Crystal record: NbSi2O6 (P-31m)

This crystal was derived from ZrGe2O6 (P-31m; itself a constructed crystal) by replacing Zr by Nb, then replacing Ge by Si.

How was it computed?
Structure relaxed by r2SCAN in the program VASP. Also run on that structure: RPA@r2SCAN (VASP). Relaxed separately: PBEsol (VASP) and the machine-learned potential MACE-MPA-0.

Computing times, on virtual CPUs of a shared AMD EPYC server
Method | k-points | One run
r2SCAN (VASP) | 8×8×8 | not given
PBEsol (VASP) | 8×8×8 | not given
TPSS (VASP) | 8×8×8 | not given
mBEEF (VASP) | 8×8×8 | not given
RPA@r2SCAN (VASP) | n/a | not given
MACE-MPA-0 | n/a | under 1 s on 1 CPU
PBEsol+DMFT (w2dynamics) | 10×12×12 | 28 min on 8 CPUs
One run is the wall time to compute the 9-atom cell from scratch, at fixed geometry with those k-points, plus any analysis of its bands, orbitals and charges, which differs between methods. The RPA's time for a cell covers about twenty starts of its program, on the primitive cell and several k-meshes, which count as one run. DMFT's k-points and times are for primitive cells, which can have fewer atoms, and one run covers its bands and all the iterations of its loop.

The RPA's numerical error is about 5 meV per atom in a crystal with a clear gap and 15 in one without, or at times three times that, so it doesn't resolve smaller differences. The density of states is a broadened average over interpolated bands, and can be 20% or more from the value at the Fermi level itself.

Where are the atoms?
data_NbSi2O6
_symmetry_space_group_name_H-M 'P-31m'
_symmetry_Int_Tables_number 162
_cell_length_a 4.63
_cell_length_b 4.63
_cell_length_c 4.434
_cell_angle_alpha 90
_cell_angle_beta 90
_cell_angle_gamma 120
loop_
_atom_site_label
_atom_site_fract_x
_atom_site_fract_y
_atom_site_fract_z
O1 0 0.3575 0.2814
Si1 0.3333 0.6667 0.5
Nb1 0 0 0

What does the calculation predict?
Property | r2SCAN | PBEsol | RPA@r2SCAN | MACE-MPA-0
Formation energy (eV/atom) | −2.806 | −2.695 | −2.780 | −2.677
Volume per atom (Å³) | 9.15 | 9.14 | n/a | 9.59
Bulk modulus (GPa) | n/a | n/a | n/a | 246
Density of states at E_F (states/eV per atom) | 0.63 | 0.57 | n/a | n/a

It has no band gap in r2SCAN, and the states at the Fermi level are mainly Nb d. The hybrid HSE06 in the program VASP has no result, as it failed a test of convergence. Dynamical mean-field theory (PBEsol+DMFT in w2dynamics; U = 3.1 eV and J = 0.48 eV on Nb d; a static U of 8 eV on O p) describes the paramagnet at 600 K. Such results depend on U and J, and a gap is typically 0.6 eV off. The paramagnet is an insulator, whose states are 86% Nb d just below the gap and 87% just above. It has a gap of about 0.5 eV and unscreened d moments of up to 0.9 μB.

What is known of its stability?
At 0 K, MACE-MPA-0 finds no imaginary vibration in a supercell of 72 atoms.